Relaxed structures from a DFT study of an O vacancy in a stack of amorphous HfO2 and amorphous SiO2 between TiN(001) electrodes with 1.7 more O per nm²

They can include metastable forms and reference structures, such as a clean host or a free molecule. Learned potentials proposed many of the starting structures, and made any amorphous part.

A periodic cell (Hf35N65O121Si24Ti65), relaxed in r2SCAN:
310
Lattice="10.79 0 0 0 10.79 0 -0.2897 2.055 31.5144" pbc="T T T"
N 6.372 0.286 0.036
N 3.916 1.937 0.039
N 5.522 4.411 0.011
N 0.552 7.715 0.001
N 8.847 9.403 0.026
N 2.232 10.218 0.029
N 8.045 2.726 0.089
Ti 3.472 4.009 0.134
N 9.686 5.268 0.058
Ti 0.989 5.688 0.127
Ti 5.104 6.486 0.134
N 7.176 6.872 0.056
Ti 2.634 8.135 0.135
N 4.673 8.545 0.052
Ti 4.298 10.621 0.069
Ti 5.947 2.323 0.156
Ti 6.403 0.259 2.136
N 8.461 0.682 2.094
Ti 10.532 1.094 2.068
N 1.798 1.51 2.076
Ti 3.848 1.901 2.123
N 5.965 2.334 2.12
Ti 8.095 2.74 2.106
N 10.114 3.17 2.075
Ti 1.357 3.532 2.119
N 3.463 3.997 2.111
N 7.618 4.819 2.092
Ti 9.652 5.242 2.111
N 0.963 5.66 2.097
Ti 3.041 6.074 2.116
N 5.13 6.493 2.111
Ti 7.234 6.916 2.111
N 9.271 7.327 2.082
Ti 0.503 7.767 2.128
N 2.62 8.16 2.108
Ti 4.731 8.585 2.145
N 6.796 8.981 2.085
Ti 8.86 9.406 2.101
N 0.138 9.822 2.065
Ti 2.193 10.269 2.105
N 4.299 10.641 2.112
Ti 5.585 4.42 2.152
N 10.524 1.103 4.227
N 3.871 1.928 4.25
Ti 5.96 2.33 4.212
N 8.035 2.754 4.239
N 1.381 3.584 4.22
Ti 3.453 4.003 4.214
N 5.544 4.417 4.232
N 9.685 5.248 4.219
Ti 0.979 5.673 4.199
N 3.047 6.082 4.24
Ti 5.118 6.496 4.208
N 7.207 6.905 4.235
N 0.556 7.749 4.218
Ti 2.628 8.157 4.223
N 4.72 8.571 4.236
Ti 6.804 8.993 4.223
N 8.865 9.401 4.213
Ti 0.142 9.826 4.243
Ti 4.295 10.651 4.237
N 6.381 11.053 4.237
Ti 8.45 0.689 4.289
Ti 1.807 1.512 4.287
Ti 10.1 3.165 4.269
Ti 7.623 4.824 4.261
Ti 9.276 7.322 4.26
N 2.216 10.239 4.25
N 5.951 2.339 6.339
Ti 1.357 3.598 6.332
N 3.451 4.013 6.318
Ti 5.542 4.426 6.308
Ti 9.68 5.255 6.312
N 0.969 5.677 6.34
N 5.132 6.498 6.318
Ti 0.562 7.755 6.313
N 2.645 8.165 6.335
Ti 4.736 8.569 6.322
Ti 8.876 9.395 6.324
Ti 6.38 11.04 6.339
N 8.448 0.684 6.372
Ti 10.525 1.093 6.365
N 1.795 1.521 6.375
Ti 3.871 1.944 6.408
Ti 8.016 2.767 6.384
N 10.09 3.174 6.382
N 7.612 4.831 6.359
Ti 3.069 6.09 6.386
Ti 7.191 6.904 6.38
N 9.281 7.324 6.369
N 6.804 8.986 6.384
N 0.149 9.821 6.371
Ti 2.217 10.233 6.4
N 4.3 10.646 6.364
Ti 8.42 0.649 8.435
Ti 1.745 1.575 8.431
Ti 5.927 2.353 8.422
Ti 10.1 3.231 8.433
N 1.345 3.631 8.442
Ti 3.436 4.036 8.365
N 5.517 4.427 8.361
Ti 7.603 4.79 8.443
N 9.691 5.245 8.403
Ti 0.917 5.7 8.426
Ti 5.157 6.512 8.39
N 0.57 7.754 8.426
Ti 2.654 8.165 8.411
N 4.761 8.586 8.396
N 8.886 9.394 8.406
Ti 4.366 10.583 8.379
N 10.523 1.107 8.548
N 3.85 1.93 8.534
N 3.061 6.094 8.515
N 7.221 6.905 8.538
Ti 9.334 7.317 8.455
Ti 6.834 9.043 8.533
Ti 0.117 9.764 8.456
N 6.365 11.051 8.466
N 8.012 2.751 8.602
N 2.261 10.238 8.699
O 2.899 8.089 10.438
O 8.508 0.694 10.488
O 5.83 2.489 10.473
O 7.574 4.777 10.492
O 5.186 6.462 10.526
O 9.228 7.12 10.531
O 0.19 9.903 10.474
O 1.661 1.923 10.588
O 3.118 4.037 10.559
O 1.009 5.818 10.563
O 7.143 8.913 10.604
Hf 3.848 2.116 10.685
O 10.082 3.058 10.681
Hf 3.255 6.125 10.668
Hf 7.174 6.801 10.726
Hf 7.77 2.779 10.922
Hf 2.157 9.816 11.029
Hf 10.585 1.009 11.079
O 3.964 10.862 11.212
Hf 1.02 3.951 11.384
Hf 10.48 7.081 12.021
Hf 7.904 10.148 12.033
O 1.375 8.206 12.379
O 6.824 1.159 12.477
O 1.304 11.118 12.487
O 10.501 5.061 12.627
O 2.668 5.549 12.621
O 9.436 1.11 12.72
O 3.861 2.18 12.742
O 9.366 8.819 12.747
O 7.966 3.496 12.844
O 7.144 6.686 12.845
O 6.1 9.53 12.941
O 5.101 4.498 13.194
Hf 4.944 11.24 13.188
O 1.407 3.179 13.451
Hf 6.861 4.867 13.833
Hf 2.294 7.188 13.832
Hf 3.391 3.965 14.009
O 4.14 7.799 13.956
Hf 8.07 1.774 14.096
O 10.525 6.997 14.179
Hf 6.151 7.947 14.206
O 3.337 10.432 14.232
Hf 1.825 1.115 14.277
O 8.216 10.419 14.415
Hf -0.127 4.77 14.627
Hf 9.827 9.003 14.761
O 5.951 11.669 14.95
O 9.692 2.977 15.043
O 1.841 5.506 15.031
O 0.204 10.752 14.987
O 3.523 2.138 15.104
O 6.796 3.267 15.188
O 6.074 6.2 15.249
O 1.72 8.393 15.389
O 8.58 5.233 15.495
O 8.024 8.128 15.474
O 5.564 9.124 15.806
O 4.225 4.314 15.863
Hf 3.55 9.236 15.955
O 8.218 1.483 16.229
O 1.295 1.998 16.224
Hf 5.131 2.343 16.275
Hf 7.146 10.369 16.3
Hf 10.27 1.124 16.569
O 3.509 7.129 16.581
O 0.009 5.335 16.747
O 10.342 7.922 16.722
Hf 8.243 3.542 16.762
Hf 5.026 5.801 16.917
Hf 8.638 6.756 16.932
Hf 1.438 6.857 16.855
O 9.191 10.121 16.961
O 3.18 10.817 16.975
O 6.255 3.943 17.531
O 6.119 11.665 17.555
O 9.892 2.795 17.723
O 6.744 6.826 17.741
Hf 2.283 1.544 17.982
O 4.117 2.555 18.117
O 0.524 11.068 18.123
O 6.998 9.394 18.209
O 8.711 4.999 18.259
O 1.498 8.457 18.266
Hf 10.337 9.241 18.435
Hf 0.112 4.3 18.588
O 1.656 5.774 18.636
O 4.507 6.295 18.826
O 4.217 9.051 18.809
O 1.509 3.08 19.046
O 9.147 7.488 19.01
Hf 5.81 7.993 19.174
O 7.566 2.156 19.253
Hf 5.837 3.098 19.321
Hf 7.055 11.034 19.385
Hf 2.535 9.161 19.833
O 9.017 10.335 19.939
O 2.727 11.332 19.89
Hf 2.965 5.723 20.146
Hf 8.464 5.927 20.137
O 5.345 12.063 20.221
O 0.441 9.305 20.437
O 7.062 4.37 20.518
O 10.196 4.781 20.543
O 4.618 4.492 20.625
O 6.332 6.728 20.715
O 2.976 7.537 20.816
O 6.422 9.578 20.801
Si 3.908 11.73 20.919
Si 9.979 9.991 21.225
Si 5.915 5.252 21.292
O 1.764 5.011 21.579
O 4.144 10.303 21.685
O 3.677 2.163 21.95
Si 0.311 4.49 21.963
O 10.466 11.285 22.017
O 8.427 6.155 22.062
Si 5.719 10.021 22.211
O 0.299 2.919 22.308
O 9.262 8.992 22.289
O 5.787 5.113 22.876
Si 0.374 1.507 23.051
O 10.413 5.167 23.264
O 5.66 8.804 23.284
O 1.912 11.86 23.337
O 6.527 2.629 23.367
Si 3.288 1.882 23.525
Si 8.935 5.79 23.537
O 0.612 8.37 23.628
Si 6.119 11.87 23.742
Si 9.785 8.559 23.783
Si 6.433 4.137 24.018
O 3.163 9.13 24.006
O 4.526 11.845 24.171
O 7.913 4.76 24.291
O 9.083 7.204 24.311
O 3.105 3.182 24.457
Si 4.609 8.561 24.486
O 10.458 12.161 24.496
Si 1.743 8.807 24.709
O 4.387 6.992 24.814
O 9.521 9.738 24.85
O 7.019 11.398 24.977
O 5.429 4.091 25.295
O 1.223 10.138 25.449
Si 10.55 10.842 25.465
Si 3.869 3.851 25.743
O 1.98 7.592 25.757
O 5.069 9.209 25.898
O 3.052 5.199 26.08
Si 3.336 6.756 26.054
Si 7.12 11.535 26.606
O 7.844 2.163 26.898
O 10.253 11.258 26.965
O 3.762 3.061 27.134
O 7.845 10.173 27.102
O 5.604 11.688 27.172
O 4.003 7.349 27.416
Si 4.894 8.715 27.458
O 8.195 4.773 27.567
O 8.649 7.469 27.595
O 1.688 12.409 27.63
O 10.152 2.956 27.772
Si 8.553 3.217 27.927
Si 0.106 12.324 28.011
Si 7.895 8.863 28.087
O 6.307 8.461 28.156
O 4.151 9.874 28.333
Si 2.82 2.521 28.352
Si 8.514 6.089 28.506
Si 4.994 11.263 28.611
O 3.921 12.381 29.206
O 8.073 2.875 29.431
O 2.084 3.505 29.378
O 9.781 5.619 29.423
O 8.662 9.281 29.443
O 7.321 6.47 29.541
O -0.097 11.799 29.499
O 6.24 11.061 29.574
Ti 1.605 3.573 31.243
Ti 9.878 5.26 31.249
Ti 8.135 2.762 31.255
Ti 7.278 6.839 31.347
Ti 8.94 9.345 31.256
Ti -0.147 11.845 31.338
Ti 6.494 11.059 31.433
N 10.257 3.183 31.494
N 1.121 5.636 31.491
N 2.756 8.129 31.484

A periodic cell (Hf35N65O121Si24Ti65), relaxed in r2SCAN:
310
Lattice="10.79 0 0 0 10.79 0 -0.2897 2.055 31.5144" pbc="T T T"
N 6.386 0.31 0.032
N 3.929 1.957 0.029
N 5.535 4.43 0
N 7.187 6.893 0.05
N 4.687 8.565 0.04
N 8.861 9.423 0.024
N 2.242 10.236 0.018
Ti 5.96 2.343 0.146
N 8.058 2.751 0.084
Ti 3.485 4.027 0.121
N 9.699 5.288 0.054
Ti 1.002 5.706 0.116
Ti 5.117 6.506 0.121
Ti 2.647 8.154 0.121
Ti 4.311 10.645 0.057
Ti 6.415 0.279 2.127
N 8.474 0.701 2.084
Ti 10.545 1.112 2.06
N 1.81 1.528 2.064
Ti 3.86 1.919 2.111
N 5.977 2.353 2.11
Ti 8.107 2.761 2.099
N 10.126 3.189 2.068
Ti 1.37 3.551 2.109
N 3.475 4.015 2.098
Ti 5.596 4.438 2.141
N 7.63 4.838 2.085
Ti 9.665 5.26 2.103
N 0.976 5.678 2.086
Ti 3.053 6.091 2.103
N 5.142 6.511 2.098
Ti 7.246 6.933 2.102
N 9.283 7.344 2.073
Ti 0.518 7.783 2.117
N 2.633 8.177 2.094
Ti 4.742 8.603 2.132
N 6.809 8.999 2.077
Ti 8.874 9.424 2.095
N 0.151 9.839 2.057
Ti 2.205 10.286 2.094
N 4.311 10.66 2.1
N 6.393 0.278 4.225
N 10.536 1.119 4.217
N 3.883 1.943 4.235
Ti 5.971 2.346 4.201
N 8.047 2.77 4.23
N 1.393 3.6 4.209
Ti 3.465 4.017 4.201
N 5.556 4.432 4.219
N 9.697 5.263 4.208
Ti 0.991 5.688 4.187
N 3.06 6.096 4.223
Ti 5.131 6.51 4.195
N 7.219 6.92 4.224
Ti 9.288 7.337 4.248
N 0.569 7.764 4.204
Ti 2.641 8.172 4.207
N 4.733 8.586 4.22
Ti 6.817 9.007 4.208
N 8.877 9.416 4.203
Ti 0.154 9.841 4.234
N 2.228 10.254 4.235
Ti 4.307 10.667 4.223
Ti 8.461 0.704 4.278
Ti 1.818 1.528 4.272
Ti 10.112 3.181 4.261
Ti 7.636 4.84 4.251
N 5.963 2.352 6.325
Ti 1.368 3.611 6.32
N 3.464 4.025 6.303
Ti 5.556 4.439 6.294
Ti 9.691 5.267 6.3
N 0.981 5.689 6.322
N 5.146 6.509 6.301
Ti 0.572 7.766 6.296
N 2.658 8.177 6.311
Ti 4.753 8.58 6.3
Ti 8.884 9.406 6.31
N 4.313 10.658 6.343
Ti 6.394 11.051 6.322
N 8.459 0.696 6.359
Ti 10.534 1.105 6.354
N 1.806 1.534 6.356
Ti 3.883 1.957 6.391
Ti 8.027 2.78 6.372
N 10.101 3.186 6.369
N 7.624 4.844 6.35
Ti 3.083 6.102 6.361
Ti 7.205 6.916 6.366
N 9.292 7.335 6.358
N 6.816 8.997 6.372
N 0.158 9.833 6.354
Ti 2.229 10.246 6.381
Ti 3.45 4.045 8.35
N 5.53 4.436 8.349
Ti 8.417 0.655 8.422
Ti 1.762 1.588 8.411
Ti 5.938 2.366 8.405
Ti 10.107 3.244 8.414
N 1.355 3.646 8.437
Ti 7.613 4.807 8.435
N 9.704 5.256 8.393
Ti 0.933 5.718 8.401
Ti 5.18 6.523 8.37
Ti 9.336 7.322 8.446
N 0.583 7.762 8.407
Ti 2.674 8.172 8.378
N 4.779 8.596 8.368
N 8.892 9.402 8.395
Ti 0.125 9.763 8.431
Ti 4.384 10.593 8.35
N 6.374 11.058 8.447
N 10.532 1.113 8.545
N 3.864 1.938 8.512
N 3.078 6.103 8.478
N 7.232 6.916 8.543
Ti 6.845 9.045 8.533
N 8.02 2.764 8.594
N 2.275 10.246 8.674
O 2.958 8.108 10.382
O 0.195 9.878 10.442
O 8.48 0.705 10.46
O 1.678 1.918 10.535
O 5.844 2.482 10.46
O 7.585 4.783 10.495
O 1.052 5.849 10.532
O 5.21 6.467 10.497
O 9.225 7.117 10.516
O 3.136 4.042 10.554
Hf 3.277 6.146 10.636
O 7.127 8.916 10.622
Hf 3.86 2.102 10.664
O 10.085 3.059 10.661
Hf 7.181 6.808 10.759
Hf 7.771 2.792 10.906
Hf 10.595 0.991 10.991
Hf 2.19 9.826 10.965
O 3.988 10.858 11.233
Hf 1.021 3.959 11.311
Hf 10.529 7.125 11.967
Hf 7.897 10.172 12.049
O 1.44 8.247 12.294
O 1.345 11.132 12.415
O 6.828 1.173 12.536
O 9.453 1.018 12.638
O 10.592 5.117 12.601
O 2.837 5.656 12.602
O 3.909 2.187 12.705
O 9.337 8.809 12.719
O 8.056 3.48 12.861
O 7.074 6.667 12.89
O 6.068 9.51 13.011
Hf 4.973 11.283 13.234
O 1.507 3.218 13.319
O 5.257 4.452 13.255
Hf 2.213 7.204 13.824
Hf 3.465 4.04 13.92
Hf 7.024 4.825 13.935
Hf 8.266 1.792 14.094
O -0.082 7.149 14.097
Hf 1.843 1.153 14.177
O 4.114 7.721 14.225
Hf 6.122 7.932 14.242
O 8.213 10.443 14.355
O 3.333 10.479 14.365
Hf -0.064 4.551 14.587
Hf 9.847 8.966 14.726
O 10.052 2.682 14.794
O 0.274 10.666 14.853
O 3.543 2.226 15.031
O 1.903 5.511 14.952
O 5.905 11.684 15.04
O 8.829 5.297 15.143
O 6.975 3.282 15.386
O 7.958 8.192 15.411
O 6.376 6.178 15.498
O 1.708 8.324 15.477
O 4.325 4.424 15.768
O 5.568 9.142 15.896
Hf 3.525 9.156 16.002
O 8.397 1.37 16.153
O 1.464 1.757 16.231
Hf 5.125 2.485 16.21
Hf 7.192 10.399 16.234
Hf 10.393 11.761 16.484
O 0.254 4.919 16.634
Hf 8.266 6.525 16.635
O 9.346 9.934 16.741
Hf 1.297 6.712 16.832
O 10.082 7.488 16.837
O 3.447 7.169 16.907
Hf 4.928 5.84 17.026
Hf 7.955 2.979 17.425
O 6.443 1.262 17.538
O 3.052 10.341 17.487
O 9.938 2.631 17.663
O 6.098 3.996 17.686
O 4.019 2.373 17.957
O 6.561 6.803 17.983
Hf 2.197 1.417 18.078
O 8.7 4.954 18.122
O 1.261 8.362 18.144
O 0.474 10.972 18.15
O 7.157 9.737 18.224
Hf 10.153 9.058 18.442
Hf 0.067 4.186 18.525
O 3.975 5.081 18.64
O 1.314 5.834 18.722
O 1.526 3.026 19.069
O 4.506 8.841 19.07
O 7.828 2.392 19.327
Hf 5.102 3.521 19.343
O 8.76 7.604 19.295
Hf 6.284 8.291 19.392
Hf 2.537 9.214 19.437
Hf 7.136 11.375 19.454
O 9.063 10.497 19.93
O 2.769 11.292 19.985
Hf 8.336 5.796 20.062
O 5.31 1.508 20.167
Hf 2.692 5.769 20.194
O 0.425 9.274 20.312
O 6.687 4.528 20.418
O 10.042 4.686 20.498
O 2.764 7.624 20.575
O 6.008 6.903 20.837
O 6.647 9.852 20.909
O 4.33 4.723 21.005
Si 3.97 11.757 20.968
Si 10.061 10.044 21.157
Si 5.735 5.431 21.446
O 1.577 5.024 21.603
O 4.331 10.419 21.776
Si 0.131 4.471 21.938
O 3.675 2.221 21.953
O 8.235 6.062 21.999
O -0.089 11.243 21.985
O 9.295 9.09 22.238
O 0.155 2.919 22.32
Si 5.868 10.169 22.32
O 5.792 5.227 23.022
Si 0.395 1.529 23.066
O 10.285 5.214 23.212
O 6.565 2.745 23.443
O 5.759 8.915 23.351
O 1.937 12.024 23.447
Si 8.825 5.852 23.486
Si 3.331 2.009 23.552
O 0.618 8.391 23.607
Si 9.792 8.619 23.722
Si 6.166 11.99 23.814
O 3.193 9.178 23.982
Si 6.442 4.232 24.127
O 9.007 7.291 24.182
O 4.564 11.974 24.212
O 3.18 3.339 24.445
O 7.909 4.862 24.394
Si 4.645 8.648 24.497
O 10.405 12.154 24.466
Si 1.761 8.85 24.668
O 4.431 7.077 24.84
O 9.522 9.742 24.849
O 7.061 11.476 25.028
O 5.472 4.158 25.422
O 1.23 10.178 25.406
Si 10.544 10.854 25.451
O 1.999 7.648 25.732
Si 3.894 3.938 25.79
O 5.06 9.308 25.919
O 3.087 5.284 26.138
Si 3.36 6.84 26.065
Si 7.147 11.596 26.651
O 7.881 2.216 26.929
O 10.274 11.284 26.952
O 3.737 3.101 27.146
O 7.862 10.226 27.131
O 5.627 11.764 27.199
O 3.997 7.441 27.436
Si 4.9 8.795 27.472
O 8.236 4.816 27.567
O 8.658 7.514 27.589
O 1.711 12.404 27.663
O 10.194 2.985 27.782
Si 8.599 3.268 27.942
Si 0.122 12.337 28.011
Si 7.905 8.903 28.093
O 6.314 8.512 28.16
Si 2.819 2.554 28.371
O 4.166 9.949 28.36
Si 8.537 6.135 28.501
Si 5.016 11.33 28.633
O 3.946 12.448 29.233
O 8.11 2.924 29.442
O 2.069 3.537 29.384
O 9.804 5.664 29.42
O 7.338 6.505 29.534
O 8.679 9.304 29.45
O -0.107 11.808 29.494
O 6.271 11.109 29.579
Ti 1.607 3.594 31.249
Ti 9.89 5.288 31.242
Ti 8.153 2.788 31.26
Ti 7.29 6.86 31.34
Ti 8.955 9.365 31.26
Ti -0.138 11.861 31.33
Ti 6.511 11.082 31.434
N 10.271 3.204 31.491
N 1.132 5.657 31.485
N 2.769 8.149 31.47
N 0.276 9.789 31.508

A periodic cell (Hf35N65O121Si24Ti65), relaxed in HSE06:
310
Lattice="10.79 0 0 0 10.79 0 -0.2897 2.055 31.5144" pbc="T T T"
N 10.541 1.131 0.027
N 1.413 3.574 0.027
N 5.521 4.428 0.047
N 6.358 0.29 0.064
N 3.898 1.944 0.058
N 8.042 2.752 0.125
N 9.679 5.285 0.104
N 7.176 6.86 0.117
N 0.546 7.727 0.051
N 4.654 8.553 0.091
N 8.85 9.415 0.058
N 2.237 10.245 0.093
Ti 4.308 10.614 0.115
Ti 5.933 2.307 0.204
Ti 3.454 4.043 0.174
Ti 1.017 5.703 0.175
Ti 5.054 6.505 0.179
Ti 2.619 8.12 0.178
N 8.448 0.694 2.118
Ti 10.54 1.089 2.11
N 1.793 1.524 2.103
Ti 3.844 1.91 2.136
N 5.959 2.346 2.147
Ti 8.091 2.749 2.117
N 10.108 3.18 2.083
N 3.458 4.003 2.134
N 7.614 4.818 2.109
N 0.955 5.667 2.12
Ti 3.044 6.076 2.105
N 5.125 6.503 2.135
Ti 7.224 6.91 2.117
N 9.27 7.34 2.097
N 2.609 8.171 2.127
N 6.79 8.995 2.091
N 0.127 9.829 2.072
Ti 2.182 10.304 2.139
N 4.3 10.649 2.133
Ti 6.395 0.296 2.162
Ti 1.343 3.51 2.161
Ti 5.609 4.432 2.19
Ti 9.611 5.26 2.15
Ti 0.495 7.801 2.175
Ti 4.743 8.593 2.181
Ti 8.839 9.401 2.151
N 10.517 1.117 4.232
Ti 5.943 2.304 4.187
N 8.03 2.771 4.24
N 1.38 3.588 4.215
Ti 3.44 4.037 4.216
N 5.528 4.428 4.238
N 9.681 5.249 4.213
Ti 1.011 5.692 4.205
Ti 5.074 6.522 4.191
N 7.201 6.91 4.232
N 0.541 7.759 4.211
Ti 2.599 8.135 4.241
N 4.709 8.579 4.24
Ti 6.815 9.03 4.221
N 8.863 9.411 4.215
Ti 0.11 9.829 4.247
N 2.208 10.252 4.248
N 6.375 11.054 4.241
Ti 8.396 0.716 4.326
Ti 1.835 1.532 4.315
N 3.858 1.94 4.261
Ti 10.099 3.189 4.279
Ti 7.598 4.808 4.29
N 3.049 6.093 4.253
Ti 9.296 7.302 4.287
Ti 4.33 10.658 4.257
Ti 10.538 1.084 6.339
N 5.946 2.346 6.33
Ti 1.336 3.577 6.297
N 3.447 4.025 6.303
Ti 5.564 4.456 6.277
Ti 9.639 5.273 6.266
N 0.966 5.687 6.332
N 5.124 6.509 6.294
Ti 0.572 7.789 6.266
N 2.644 8.174 6.326
Ti 4.735 8.563 6.288
Ti 8.868 9.384 6.288
Ti 6.369 11.045 6.324
N 8.441 0.69 6.36
N 1.792 1.541 6.366
Ti 3.853 1.972 6.42
Ti 8.009 2.788 6.395
N 10.078 3.184 6.383
N 7.607 4.841 6.357
Ti 3.116 6.088 6.408
Ti 7.146 6.897 6.387
N 9.273 7.328 6.371
N 6.8 9 6.384
N 0.138 9.826 6.38
Ti 2.205 10.276 6.362
N 4.294 10.653 6.351
Ti 3.436 4.058 8.338
N 5.507 4.439 8.334
Ti 4.397 10.588 8.333
Ti 8.375 0.683 8.395
Ti 1.758 1.587 8.392
Ti 5.909 2.33 8.404
Ti 10.111 3.275 8.394
N 1.345 3.636 8.413
Ti 7.583 4.768 8.407
N 9.683 5.247 8.377
Ti 0.924 5.71 8.384
Ti 5.133 6.545 8.369
Ti 9.361 7.291 8.415
N 0.566 7.774 8.4
Ti 2.612 8.169 8.372
N 4.759 8.595 8.358
N 8.888 9.401 8.373
Ti 0.059 9.762 8.432
N 10.532 1.113 8.515
N 3.841 1.938 8.517
N 3.05 6.113 8.491
N 7.219 6.914 8.506
Ti 6.847 9.077 8.517
N 6.359 11.063 8.458
N 8.011 2.763 8.587
N 2.264 10.251 8.656
O 8.503 0.703 10.447
O 5.826 2.491 10.443
O 2.884 8.107 10.384
O 0.194 9.914 10.42
O 3.113 4.052 10.531
O 7.564 4.787 10.453
O 1.007 5.822 10.521
O 5.18 6.488 10.5
O 9.228 7.126 10.486
O 1.657 1.938 10.554
O 10.088 3.071 10.642
Hf 3.25 6.141 10.626
O 7.142 8.927 10.551
Hf 3.839 2.128 10.655
Hf 7.166 6.806 10.675
Hf 7.763 2.794 10.877
Hf 10.578 1.022 11.019
Hf 2.16 9.834 10.987
O 3.958 10.876 11.189
Hf 1.024 3.962 11.351
Hf 10.482 7.091 11.977
Hf 7.9 10.16 11.999
O 1.378 8.21 12.334
O 1.293 11.129 12.443
O 6.824 1.156 12.455
O 10.514 5.079 12.593
O 2.68 5.569 12.589
O 9.425 1.097 12.669
O 3.861 2.185 12.713
O 9.356 8.817 12.713
O 7.958 3.497 12.806
O 7.131 6.692 12.809
O 6.099 9.535 12.905
O 5.103 4.498 13.172
Hf 4.949 11.254 13.162
O 1.418 3.193 13.42
Hf 6.86 4.875 13.798
Hf 2.285 7.197 13.799
Hf 3.396 3.971 13.986
O 4.131 7.83 13.961
Hf 8.086 1.78 14.056
O 10.555 7.013 14.137
Hf 1.82 1.125 14.239
Hf 6.16 7.957 14.18
O 3.329 10.454 14.199
O 8.211 10.419 14.392
Hf -0.117 4.796 14.597
Hf 9.813 9.007 14.721
O 5.948 11.681 14.933
O 9.704 3.005 14.999
O 1.856 5.519 14.999
O 0.189 10.753 14.954
O 3.523 2.154 15.075
O 6.816 3.276 15.154
O 6.077 6.207 15.218
O 8.037 8.123 15.442
O 1.735 8.385 15.374
O 8.6 5.255 15.464
O 4.247 4.318 15.842
O 5.586 9.138 15.777
Hf 3.568 9.231 15.891
O 8.245 1.491 16.175
O 1.314 1.946 16.208
Hf 5.141 2.36 16.25
Hf 7.148 10.397 16.294
Hf 10.283 1.106 16.56
O 3.527 7.147 16.582
Hf 8.27 3.556 16.702
O 0.037 5.334 16.719
O 10.345 7.928 16.706
Hf 1.453 6.867 16.846
Hf 5.037 5.809 16.897
Hf 8.641 6.767 16.918
O 9.179 10.129 16.972
O 3.207 10.774 16.97
O 6.281 3.924 17.51
O 6.164 11.707 17.551
O 9.894 2.793 17.681
O 6.744 6.829 17.716
Hf 2.308 1.5 17.97
O 4.128 2.536 18.086
O 0.531 11.043 18.111
O 8.733 5.002 18.223
O 6.978 9.402 18.208
O 1.488 8.431 18.28
Hf 10.334 9.232 18.436
Hf 0.13 4.284 18.554
O 1.675 5.747 18.611
O 4.519 6.284 18.813
O 4.232 9.043 18.886
O 1.514 3.049 18.995
O 9.138 7.476 18.99
Hf 5.82 7.977 19.174
O 7.578 2.123 19.314
Hf 5.858 3.064 19.295
Hf 7.063 11.015 19.408
Hf 2.528 9.129 19.849
O 2.736 11.308 19.903
O 9.025 10.317 19.957
Hf 2.975 5.694 20.13
Hf 8.479 5.901 20.118
O 5.338 12.045 20.217
O 0.436 9.281 20.436
O 7.077 4.359 20.489
O 10.207 4.759 20.517
O 4.639 4.471 20.6
O 6.345 6.706 20.703
O 2.948 7.494 20.816
O 6.443 9.584 20.839
Si 3.915 11.709 20.932
Si 9.994 9.982 21.238
Si 5.931 5.228 21.273
O 1.77 4.956 21.547
O 4.157 10.297 21.715
Si 0.312 4.468 21.944
O 3.686 2.142 21.962
O 8.441 6.145 22.041
O 10.518 11.27 22.012
Si 5.728 10.023 22.242
O 0.27 2.907 22.324
O 9.289 9.004 22.323
O 5.802 5.079 22.855
Si 0.379 12.289 23.066
O 10.425 5.171 23.235
O 5.666 8.81 23.317
O 6.552 2.616 23.398
O 1.918 11.887 23.375
Si 3.305 1.886 23.541
Si 8.947 5.787 23.516
O 0.628 8.362 23.667
Si 9.804 8.553 23.811
Si 6.134 11.865 23.78
Si 6.448 4.132 24.018
O 3.171 9.127 24.045
O 4.539 11.851 24.192
O 7.926 4.763 24.276
O 9.096 7.192 24.302
O 3.134 3.189 24.471
Si 4.617 8.563 24.517
O 10.45 12.127 24.5
Si 1.755 8.801 24.748
O 4.398 6.995 24.842
O 9.538 9.712 24.897
O 7.023 11.404 25.027
O 5.447 4.099 25.299
O 1.234 10.131 25.482
Si -0.23 10.83 25.494
Si 3.891 3.854 25.759
O 1.996 7.589 25.796
O 5.076 9.206 25.928
O 3.076 5.199 26.102
Si 3.354 6.756 26.083
Si 7.132 11.537 26.655
O 7.847 2.165 26.958
O 10.275 11.268 26.989
O 3.769 3.065 27.152
O 7.866 10.182 27.16
O 5.62 11.678 27.221
O 4.023 7.345 27.443
Si 4.909 8.712 27.485
O 8.215 4.779 27.626
O 8.673 7.475 27.656
O 1.692 12.42 27.665
O 10.153 2.951 27.825
Si 8.557 3.22 27.983
Si 7.908 8.866 28.135
Si 0.115 12.324 28.05
O 6.323 8.46 28.175
Si 2.834 2.526 28.375
O 4.165 9.864 28.364
Si 8.531 6.095 28.563
Si 4.997 11.254 28.652
O 3.924 12.378 29.228
O 2.099 3.503 29.409
O 8.073 2.888 29.485
O 9.782 5.628 29.497
O 8.657 9.278 29.504
O -0.079 11.802 29.542
O 7.326 6.482 29.583
O 6.226 11.054 29.632
Ti 8.123 2.773 31.298
Ti 1.651 3.59 31.264
Ti 9.878 5.265 31.315
Ti 8.96 9.331 31.302
Ti 7.251 6.83 31.369
Ti -0.196 11.865 31.37
N 2.752 8.141 31.464
Ti 6.509 11.111 31.473
